Relaxed surfaces of SmTaB4 (Pbam)

Miller indices refer to the conventional cell with roughly a = 6.1 Å, b = 11.8 Å, c = 3.6 Å. A slab's termination, or an adsorbate's site, needn't be the most stable one. Unless it was free, the lattice is the bulk crystal's, which may come from another functional.

A (201) slab (80 B, 20 Sm and 20 Ta atoms), relaxed in r2SCAN+rVV10:
120
Lattice="9.5285 0 0 0 11.9961 0 0 0 26.8451" pbc="T T F"
B 1.657 2.161 8.047
B 6.421 3.837 8.047
Sm 4.498 1.827 8.084
Sm 9.263 4.172 8.084
Ta 9.171 1.028 8.202
Ta 4.407 4.97 8.202
B 1.913 0.523 8.33
B 6.833 0.6 8.282
B 2.069 5.398 8.282
B 6.677 5.475 8.33
B 7.247 2.34 8.629
B 2.483 3.658 8.629
B 2.734 8.266 9.104
B 7.499 9.729 9.104
B 3.05 6.578 9.233
Ta 0.697 7.032 9.242
Ta 5.461 10.962 9.242
B 7.814 11.416 9.233
B 7.905 6.315 9.296
Sm 5.585 7.758 9.264
Sm 0.82 10.236 9.264
B 3.14 11.679 9.296
B 8.308 8.336 9.668
B 3.543 9.659 9.668
B 8.593 2.256 10.095
B 3.829 3.742 10.095
B 8.881 0.406 10.451
B 4.202 0.579 10.505
Ta 6.585 1.044 10.521
Ta 1.82 4.955 10.521
B 8.966 5.419 10.505
B 4.117 5.592 10.451
Sm 1.773 1.848 10.601
Sm 6.537 4.15 10.601
B 4.567 2.308 10.95
B 9.331 3.69 10.95
B 0.025 8.312 11.17
B 4.789 9.682 11.17
B 0.383 6.571 11.562
Ta 7.545 7.031 11.57
Ta 2.781 10.964 11.57
B 5.147 11.423 11.562
B 5.21 6.375 11.688
Sm 2.813 7.782 11.698
Sm 7.578 10.212 11.698
B 0.446 11.62 11.688
B 5.53 8.241 12.03
B 0.766 9.753 12.03
B 5.846 2.252 12.454
B 1.082 3.747 12.454
B 6.14 0.375 12.797
B 1.376 5.623 12.797
B 1.459 0.558 12.904
Ta 3.843 1.026 12.858
Sm 8.568 1.82 12.872
Sm 3.804 4.178 12.872
Ta 8.607 4.972 12.858
B 6.223 5.44 12.904
B 1.826 2.303 13.345
B 6.591 3.695 13.345
B 6.782 8.301 13.5
B 2.018 9.693 13.5
B 7.15 6.556 13.941
B 2.386 11.438 13.941
B 2.469 6.373 14.048
Ta 4.766 7.024 13.987
Sm 0.041 7.818 13.973
Sm 4.805 10.176 13.973
Ta 0.001 10.971 13.987
B 7.233 11.621 14.048
B 2.763 8.25 14.391
B 7.527 9.745 14.391
B 3.079 2.243 14.815
B 7.843 3.755 14.815
Sm 5.795 1.784 15.148
Sm 1.031 4.214 15.148
B 3.399 0.377 15.157
B 8.163 5.622 15.157
B 8.226 0.573 15.283
Ta 1.064 1.033 15.275
Ta 5.828 4.966 15.275
B 3.461 5.425 15.283
B 8.584 2.314 15.675
B 3.819 3.684 15.675
B 4.042 8.306 15.895
B 8.806 9.688 15.895
Sm 6.836 7.846 16.244
Sm 2.072 10.148 16.244
B 4.407 6.577 16.34
Ta 2.024 7.042 16.324
Ta 6.788 10.953 16.324
B 9.171 11.417 16.34
B 9.256 6.404 16.394
B 4.492 11.59 16.394
B 0.016 8.254 16.75
B 4.78 9.74 16.75
B 0.301 2.338 17.177
B 5.066 3.66 17.177
B 0.704 0.317 17.549
B 5.469 5.681 17.549
B 5.559 0.58 17.612
Ta 7.912 1.034 17.604
Sm 3.024 1.76 17.581
Sm 7.788 4.238 17.581
Ta 3.147 4.964 17.604
B 0.795 5.418 17.612
B 5.875 2.268 17.741
B 1.11 3.731 17.741
B 1.362 8.338 18.216
B 6.126 9.656 18.216
B 6.696 6.521 18.515
B 1.932 11.473 18.515
B 1.776 6.598 18.563
Ta 8.966 7.026 18.643
Ta 4.202 10.968 18.643
B 6.54 11.396 18.563
Sm 4.11 7.825 18.762
B 6.952 8.159 18.798
B 2.187 9.835 18.798
Sm 8.875 10.17 18.762

A (120) slab (48 B, 12 Sm and 12 Ta atoms), relaxed in r2SCAN+rVV10 with the first 26 atoms held:
72
Lattice="3.619 0 0 0 17.2489 0 0 0 28.3124" pbc="T T F"
Sm 0 3.752 12.04
B 1.809 11.58 11.963
B 1.809 5.772 12.265
B 1.809 7.587 12.44
B 1.809 1.779 12.742
Sm 0 9.607 12.665
Sm 0 13.485 13.114
B 1.809 15.637 13.203
B 1.809 0.164 13.603
Ta 0 6.551 13.67
B 1.809 11.406 13.79
B 1.809 4.964 13.906
B 1.809 3.144 14.141
B 1.809 8.045 14.203
Ta 0 1.594 14.336
Ta 0 16.218 14.679
B 1.809 9.767 14.812
B 1.809 14.668 14.874
B 1.809 12.848 15.109
B 1.809 6.406 15.225
Ta 0 11.261 15.345
B 1.809 0.399 15.412
B 1.809 2.176 15.812
Sm 0 4.327 15.901
Sm 0 8.205 16.35
B 1.809 16.034 16.272
Sm 0 16.569 7.777
B 1.809 1.359 8.066
B 1.809 3.045 8.205
Sm 0 5.155 8.431
B 1.809 14.699 8.608
Sm 0 9.017 8.815
B 1.809 11.127 9.056
Ta 0 2.129 9.187
B 1.809 12.953 9.25
B 1.809 6.979 9.529
B 1.809 0.515 9.641
B 1.809 3.602 9.908
Ta 0 14.371 9.934
B 1.809 15.964 9.895
Ta 0 11.757 10.246
B 1.809 5.314 10.494
B 1.809 10.211 10.594
B 1.809 8.403 10.799
B 1.809 1.957 10.921
Ta 0 6.821 11.027
B 1.809 13.191 11.114
B 1.809 14.972 11.522
Sm 0 17.143 11.575
B 1.809 10.233 16.571
B 1.809 12.052 16.746
B 1.809 6.221 17.049
Sm 0 14.065 16.993
Sm 0 0.665 17.416
B 1.809 2.818 17.486
B 1.809 4.595 17.909
Ta 0 11.062 18.059
B 1.809 15.852 18.076
B 1.809 9.407 18.192
B 1.809 7.583 18.408
B 1.809 12.557 18.548
Ta 0 6.031 18.758
B 1.809 14.327 19.002
B 1.809 1.778 19.124
Ta 0 3.373 19.088
B 1.809 17.199 19.245
B 1.809 10.825 19.375
B 1.809 4.827 19.785
Ta 0 15.716 19.752
B 1.809 6.65 19.95
Sm 0 8.807 20.187
B 1.809 3.115 20.255

A (131) slab (80 B, 20 Sm and 20 Ta atoms), relaxed in r2SCAN+rVV10:
120
Lattice="7.1765 0 0 -1.7015 15.2251 0 0 0 27.6389" pbc="T T F"
Ta 5.408 11.692 8.012
B -0.719 13.713 7.987
B 3.849 10.136 8.139
Sm 3.761 7.406 8.387
B 1.409 5.769 8.528
Ta 0.688 3.542 8.617
B 2.708 4.712 8.581
B -0.682 7.999 8.628
B 6.261 1.979 8.739
Sm 1.189 10.228 8.685
B 5.633 9.486 8.796
B 3.409 11.867 9.046
Sm 4.265 14.521 9.007
B 2.021 12.892 9.131
B -0.085 15.02 9.064
Sm 3.392 2.082 9.233
Ta 6.385 5.78 9.207
B 0.916 7.368 9.198
B 0.701 1.35 9.387
B 5.697 3.536 9.438
B 4.253 4.81 9.409
B 1.574 14.452 9.783
Ta -0.171 12.832 9.941
B -1.146 10.711 10.071
B 4.77 12.06 10.235
Ta 3.785 9.855 10.364
B 2.029 8.223 10.464
B -0.267 4.004 10.75
B 1.099 2.77 10.799
B 4.685 6.125 10.794
Ta 6.094 1.728 10.97
Sm 1.988 5.459 11.015
B 4.309 0.074 11.093
B 3.716 7.595 11.2
Sm -0.668 8.283 11.239
B 0.196 10.93 11.292
B 1.635 9.85 11.427
B 5.26 13.255 11.518
Ta 4.669 3.896 11.59
B 6.413 5.546 11.587
Sm 2.518 12.561 11.659
Sm 1.542 0.171 11.794
B 3.85 1.626 11.912
B 2.511 2.854 11.89
B 4.287 14.745 11.905
Ta 5.224 10.992 12.329
B -0.209 12.6 12.28
B 4.197 8.793 12.511
B 2.972 10.113 12.644
Ta 1.963 7.927 12.866
B 0.205 6.309 12.964
B 5.067 2.071 13.185
B 2.918 4.168 13.233
B 6.397 0.837 13.252
Sm 0.19 3.494 13.38
Ta 2.525 15.037 13.525
Sm 4.681 6.348 13.608
B 0.765 13.366 13.623
B 1.914 5.661 13.696
B 5.539 9.044 13.723
B -0.187 7.935 13.916
B 3.438 11.319 13.943
B 4.586 3.613 14.016
Sm 0.67 10.632 14.031
Ta 2.826 1.942 14.114
Sm 5.161 13.485 14.259
B 0.656 0.918 14.387
B 2.433 12.812 14.406
B 0.284 14.908 14.454
B 5.146 10.671 14.675
Ta 3.388 9.052 14.773
B 2.38 6.866 14.994
B 1.155 8.186 15.128
Ta 0.127 5.987 15.31
B 5.561 4.379 15.358
B 3.203 0.128 15.726
B 1.064 2.235 15.734
B 2.841 14.126 15.749
Sm 5.511 1.583 15.845
Sm 2.834 4.418 15.98
Ta 0.682 13.083 16.049
B 0.092 3.724 16.121
B -1.062 11.433 16.052
B 3.717 7.129 16.212
B 5.155 6.05 16.347
Sm 6.019 8.697 16.4
B 1.635 9.385 16.439
B 2.744 1.68 16.546
Sm 3.363 11.52 16.624
Ta 0.959 0.027 16.669
B 0.666 10.854 16.845
B 4.253 14.21 16.84
B 5.619 12.976 16.889
B 3.322 8.756 17.175
Ta 1.566 7.125 17.275
B 0.582 4.919 17.404
B -0.679 6.268 17.568
Ta 5.523 4.147 17.698
B 3.778 2.528 17.856
B 1.099 12.169 18.23
B -0.346 13.443 18.201
B 6.352 0.405 18.252
B 4.435 9.611 18.44
Ta -1.033 11.199 18.432
Sm 1.959 14.897 18.406
B 3.33 4.088 18.508
B 5.436 1.96 18.575
Sm 1.087 2.458 18.632
B 1.942 5.113 18.593
B -0.282 7.493 18.843
B -0.91 15.001 18.9
Sm 4.162 6.752 18.954
B 6.033 8.98 19.011
Ta 4.663 13.437 19.022
B 3.942 11.211 19.111
B 2.644 12.267 19.058
Sm 1.59 9.574 19.252
B 1.502 6.843 19.5
Ta -0.057 5.288 19.627
B 6.071 3.266 19.652

A (230) slab (80 B, 20 Sm and 20 Ta atoms), relaxed in r2SCAN+rVV10 with the first 56 atoms held:
120
Lattice="3.619 0 0 0 30.3524 0 0 0 29.1654" pbc="T T F"
Ta 0 9.804 12.072
B 1.809 11.408 12.064
B 1.809 13.244 12.09
Ta 0 14.805 12.117
Ta 0 17.453 12.15
B 1.809 19.014 12.177
B 1.809 20.849 12.203
Ta 0 22.453 12.195
Sm 0 6.636 12.633
Sm 0 29.397 12.629
B 1.809 23.857 12.934
B 1.809 1.161 13.023
B 1.809 4.583 13.048
B 1.809 16.117 13.045
B 1.809 27.242 13.002
B 1.809 8.604 13.142
B 1.809 10.376 13.574
B 1.809 2.863 13.671
B 1.809 14.396 13.668
B 1.809 17.818 13.693
B 1.809 22.09 13.714
B 1.809 25.475 13.782
Sm 0 12.344 14.083
Sm 0 19.935 14.087
Ta 0 26.878 14.521
B 1.809 28.482 14.513
B 1.809 30.318 14.539
Ta 0 1.527 14.566
Ta 0 4.174 14.599
B 1.809 5.736 14.626
Ta 0 9.175 14.644
B 1.809 7.571 14.653
Sm 0 16.119 15.078
Sm 0 23.71 15.082
B 1.809 10.579 15.384
B 1.809 2.839 15.494
B 1.809 13.964 15.452
B 1.809 18.235 15.472
B 1.809 21.657 15.497
B 1.809 25.678 15.591
B 1.809 27.45 16.023
B 1.809 1.118 16.117
B 1.809 4.54 16.143
B 1.809 19.937 16.12
B 1.809 8.812 16.163
B 1.809 12.197 16.231
Sm 0 6.657 16.537
Sm 0 29.418 16.532
Ta 0 13.6 16.971
B 1.809 15.204 16.962
B 1.809 17.039 16.989
Ta 0 18.601 17.016
Ta 0 21.248 17.048
B 1.809 22.81 17.075
B 1.809 24.645 17.102
Ta 0 26.249 17.093
Sm 0 2.859 7.783
Sm 0 25.65 7.769
B 1.809 0.895 8.343
B 1.809 23.526 8.324
B 1.809 27.649 8.286
B 1.809 4.839 8.36
B 1.809 6.485 8.734
B 1.809 29.431 8.737
B 1.809 21.942 8.904
Sm 0 8.546 9.266
Ta 0 23.063 9.527
Ta 0 0.386 9.612
Ta 0 5.44 9.575
Ta 0 28.117 9.568
B 1.809 24.754 9.675
B 1.809 26.538 9.706
B 1.809 1.967 9.794
B 1.809 3.779 9.799
Sm 0 12.327 10.205
Sm 0 19.896 10.194
B 1.809 6.794 10.5
B 1.809 10.191 10.611
B 1.809 29.407 10.615
B 1.809 21.871 10.7
B 1.809 14.383 10.765
B 1.809 17.903 10.816
B 1.809 16.129 11.209
B 1.809 23.668 11.163
B 1.809 27.694 11.238
B 1.809 0.754 11.266
B 1.809 5.021 11.268
B 1.809 8.402 11.322
Sm 0 2.888 11.625
Sm 0 25.636 11.635
Sm 0 2.799 17.512
Sm 0 10.409 17.533
B 1.809 0.666 17.871
B 1.809 4.917 17.887
B 1.809 8.34 17.936
B 1.809 27.679 17.858
B 1.809 12.374 18
B 1.809 19.922 17.961
B 1.809 18.149 18.35
B 1.809 21.672 18.405
B 1.809 25.887 18.416
B 1.809 14.169 18.471
B 1.809 6.603 18.556
B 1.809 29.37 18.562
Sm 0 16.152 18.971
Sm 0 23.743 18.965
B 1.809 1.824 19.221
B 1.809 3.642 19.365
Ta 0 0.284 19.506
B 1.809 9.471 19.451
B 1.809 11.27 19.489
Ta 0 5.224 19.55
Ta 0 7.891 19.594
Ta 0 12.968 19.637
B 1.809 14.079 20.268
B 1.809 6.565 20.443
B 1.809 4.805 20.672
B 1.809 12.488 20.843
B 1.809 8.345 20.87
Sm 0 10.378 21.393

A (121) slab (64 B, 16 Sm and 16 Ta atoms), relaxed in r2SCAN+rVV10 with the first 38 atoms held:
96
Lattice="7.1765 0 0 -3.5265 13.5267 0 0 0 26.4539" pbc="T T F"
Ta 4.238 1.32 11.195
B 1.147 9.865 11.249
Ta 2.815 3.542 11.416
B 2.379 8.525 11.362
B -1.044 13.223 11.556
Ta 0.139 7.746 11.844
B 0.655 2.575 11.853
B 1.998 1.372 12.11
B 5.559 6.171 12.23
Sm 3.347 13.448 12.202
B 1.632 11.278 12.305
B 3.722 9.003 12.496
Sm -1.154 10.62 12.491
B 0.643 12.817 12.456
B 1.058 4.128 12.927
Sm 2.855 6.325 12.892
B -2.02 7.942 12.887
B 0.069 5.667 13.078
Sm 5.531 3.497 13.181
B 3.319 10.774 13.153
B 3.23 2.047 13.273
B 4.573 0.844 13.53
Ta 1.562 9.2 13.539
B 2.745 3.722 13.827
B -0.678 8.421 14.021
Ta -1.114 13.403 13.967
B 0.554 7.081 14.134
Ta 0.99 2.098 14.188
B -2.869 11.779 14.328
B 6.007 1.131 14.624
Ta 5.491 6.302 14.616
B -3.353 13.454 14.881
B 3.734 4.727 15.001
Sm 1.522 12.004 14.974
B -0.193 9.834 15.076
B -1.182 11.373 15.227
B 1.897 7.559 15.267
Sm 4.198 9.176 15.262
B -0.444 4.792 8.073
Ta -2.377 11.744 8.064
B 0.877 3.735 8.284
Ta 6.01 2.655 8.483
B -0.8 6.366 8.557
B 2.859 11.216 8.615
Ta 4.532 4.963 8.708
B 4.051 9.913 8.735
B 4.41 1.165 8.94
B 2.389 4 9.119
Ta 1.839 9.083 9.137
B 3.843 2.825 9.31
Sm 1.574 1.344 9.37
B 0.217 7.481 9.419
B 3.468 12.709 9.631
Sm 0.64 12.109 9.671
B 6.039 0.729 9.754
B -1.674 10.478 9.813
Sm 4.742 7.791 10.098
B -0.208 9.459 10.131
B 2.903 5.589 10.232
B 1.959 7.105 10.314
B -2.068 12.206 10.393
B 5.065 3.513 10.506
Sm 0.21 4.939 10.506
B 6.424 2.294 10.781
Ta 3.353 10.639 10.801
B 4.586 5.172 11.053
Sm 1.02 4.868 15.591
B 6.407 2.702 15.704
B 3.318 6.47 15.653
Sm 3.68 2.064 15.842
B 5.395 4.23 15.837
B 1.458 9.323 15.994
B 1.411 0.601 16.08
Ta -0.288 7.751 16.361
B -0.778 12.922 16.366
B 0.926 2.276 16.672
B 4.656 6.977 16.711
B -1.258 5.613 16.827
Ta -2.922 11.939 16.757
Ta 6.345 0.687 16.961
B 2.51 10.4 17.087
B 0.736 13.243 17.408
Ta 3.696 4.91 17.471
B 2.063 12.076 17.479
B 1.997 3.364 17.743
B -2.165 8.371 17.723
B 4.128 9.856 17.766
Sm -0.386 10.539 17.753
B 0.092 5.993 17.911
Sm 2.352 7.634 18.029
B 4.479 1.306 18.189
B 1.496 5.054 18.161
B -1.554 6.721 18.183
B 3.594 2.763 18.315
Sm 6.277 3.446 18.41
Sm 1.944 0.679 18.639

A (101) slab (64 B, 16 Sm and 16 Ta atoms), relaxed in r2SCAN+rVV10:
96
Lattice="7.1765 0 0 0 11.9961 0 0 0 27.8073" pbc="T T F"
Sm 6.015 1.858 8.064
B 1.999 9.733 8.053
Ta 5.738 5.081 8.2
B 3.854 6.955 8.288
B 2.303 11.382 8.301
B 3.045 8.424 8.41
B 3.456 2.161 8.804
Sm 0.286 7.791 8.764
Ta 0.154 10.873 8.834
B 3.69 0.449 8.853
B 3.775 5.453 9.028
B 4.309 3.642 9.171
B 4.636 8.31 9.344
Sm 1.53 4.161 9.506
Ta 1.599 1.069 9.618
B 5.168 11.648 9.575
B 5.015 6.602 9.703
B 5.617 9.68 9.828
B 6.001 3.783 10.104
B 6.507 0.588 10.348
B 6.408 5.622 10.352
Ta 2.792 7.05 10.409
Sm 2.952 10.197 10.45
B 6.976 2.326 10.633
B 0.099 9.675 10.833
B 0.57 11.437 11.083
Sm 4.25 1.812 11.244
Ta 4.255 4.935 11.198
B 0.656 6.372 11.164
B 1.042 8.258 11.435
B 1.504 2.267 11.681
B 1.915 0.391 11.891
Ta 5.513 10.967 11.87
B 1.992 5.418 11.984
Sm 5.551 7.811 11.974
B 2.477 3.693 12.256
B 2.764 8.308 12.433
Ta 6.934 1.032 12.707
Sm 6.885 4.178 12.73
B 3.228 6.555 12.701
B 3.341 11.62 12.787
B 3.753 9.755 13.026
B 4.163 3.743 13.259
B 4.569 5.615 13.495
Ta 0.999 7.038 13.468
Sm 1.032 10.194 13.511
B 4.68 0.559 13.564
B 5.17 2.297 13.838
B 5.41 9.699 13.969
B 5.899 11.437 14.243
Sm 2.372 1.803 14.296
Ta 2.404 4.958 14.339
B 6.011 6.381 14.313
B 6.417 8.253 14.548
B 6.826 2.241 14.781
B 0.062 0.376 15.021
B 0.175 5.441 15.106
Sm 3.694 7.818 15.077
Ta 3.646 10.964 15.101
B 0.639 3.689 15.374
B 0.926 8.303 15.552
Sm 5.029 4.185 15.834
B 1.411 6.578 15.824
Ta 5.067 1.029 15.937
B 1.488 11.605 15.916
B 1.899 9.729 16.126
B 2.361 3.738 16.373
B 2.747 5.625 16.643
Ta 6.325 7.061 16.61
Sm 6.33 10.184 16.563
B 2.833 0.559 16.725
B 3.304 2.321 16.975
B 3.604 9.67 17.174
Sm 0.451 1.799 17.357
Ta 0.611 4.946 17.398
B 4.171 6.374 17.455
B 4.073 11.408 17.459
B 4.579 8.213 17.704
B 4.962 2.316 17.979
B 5.564 5.394 18.104
B 5.411 0.348 18.233
Ta 1.804 10.927 18.19
Sm 1.873 7.835 18.301
B 5.943 3.686 18.463
B 6.27 8.354 18.637
B 6.805 6.543 18.779
Ta 3.249 1.123 18.973
Sm 3.117 4.205 19.043
B 7.123 9.835 19.003
B 6.889 11.547 18.954
B 0.358 3.572 19.398
B 1.1 0.614 19.507
B 6.725 5.041 19.519
Ta 4.842 6.915 19.607
Sm 4.564 10.138 19.743
B 1.404 2.263 19.755

A (130) slab (64 B, 16 Sm and 16 Ta atoms), relaxed in r2SCAN+rVV10 with the first 46 atoms held:
96
Lattice="3.619 0 0 0 22.1258 0 0 0 30.4337" pbc="T T F"
B 1.809 2.687 12.103
B 1.809 19.925 12.15
B 1.809 21.733 12.412
B 1.809 16.846 12.459
Ta 0 1.177 12.644
B 1.809 6.038 12.624
B 1.809 15.106 13.044
B 1.809 10.258 13.05
B 1.809 12.078 13.097
Sm 0 8.131 13.382
Ta 0 13.624 13.537
B 1.809 18.517 13.472
Sm 0 4.24 13.697
B 1.809 2.214 13.87
B 1.809 0.399 14.051
Sm 0 20.5 14.225
B 1.809 6.222 14.45
Ta 0 11.116 14.385
Sm 0 16.609 14.54
B 1.809 12.661 14.825
B 1.809 9.634 14.878
B 1.809 14.482 14.871
Ta 0 1.437 15.278
B 1.809 18.702 15.298
B 1.809 3.007 15.51
B 1.809 7.894 15.463
B 1.809 4.814 15.772
B 1.809 22.053 15.819
Ta 0 6.384 16.004
B 1.809 11.245 15.984
B 1.809 15.465 16.41
B 1.809 20.313 16.404
B 1.809 17.286 16.457
Sm 0 13.338 16.742
B 1.809 1.599 16.832
Ta 0 18.831 16.897
Sm 0 9.447 17.057
B 1.809 7.422 17.23
B 1.809 5.607 17.411
Sm 0 3.581 17.585
Ta 0 16.323 17.745
B 1.809 11.43 17.81
Sm 0 21.816 17.9
B 1.809 14.841 18.238
B 1.809 17.868 18.185
B 1.809 19.689 18.231
B 1.809 17.777 8.047
Ta 0 13.109 8.482
B 1.809 19.296 8.742
B 1.809 8.467 8.878
B 1.809 14.585 8.972
B 1.809 16.344 9.036
Ta 0 18.021 9.181
B 1.809 11.752 9.264
B 1.809 6.881 9.672
B 1.809 9.993 9.731
B 1.809 5.067 9.862
Sm 0 2.911 10.049
Ta 0 8.44 10.074
B 1.809 13.291 10.159
Sm 0 21.157 10.3
B 1.809 19.097 10.498
B 1.809 17.256 10.725
Ta 0 5.898 10.905
Sm 0 15.267 10.881
B 1.809 1.052 11.14
Sm 0 11.414 11.193
B 1.809 7.47 11.469
B 1.809 9.292 11.54
B 1.809 4.448 11.55
Ta 0 18.346 11.875
B 1.809 13.487 11.959
B 1.809 1.8 18.635
Ta 0 6.64 18.645
B 1.809 13.103 18.799
B 1.809 8.219 18.874
B 1.809 10.008 19.121
B 1.809 5.133 19.177
B 1.809 16.406 19.28
Ta 0 11.599 19.547
B 1.809 3.402 19.713
B 1.809 20.701 19.697
B 1.809 0.405 19.769
B 1.809 6.764 20.148
Sm 0 18.533 20.136
Sm 0 14.632 20.338
Ta 0 1.961 20.355
B 1.809 12.553 20.499
B 1.809 10.885 20.68
Sm 0 8.77 20.863
Ta 0 21.535 21.194
Sm 0 4.928 21.25
B 1.809 2.823 21.402
B 1.809 20.205 21.423
B 1.809 1.018 21.604
B 1.809 21.567 22.383
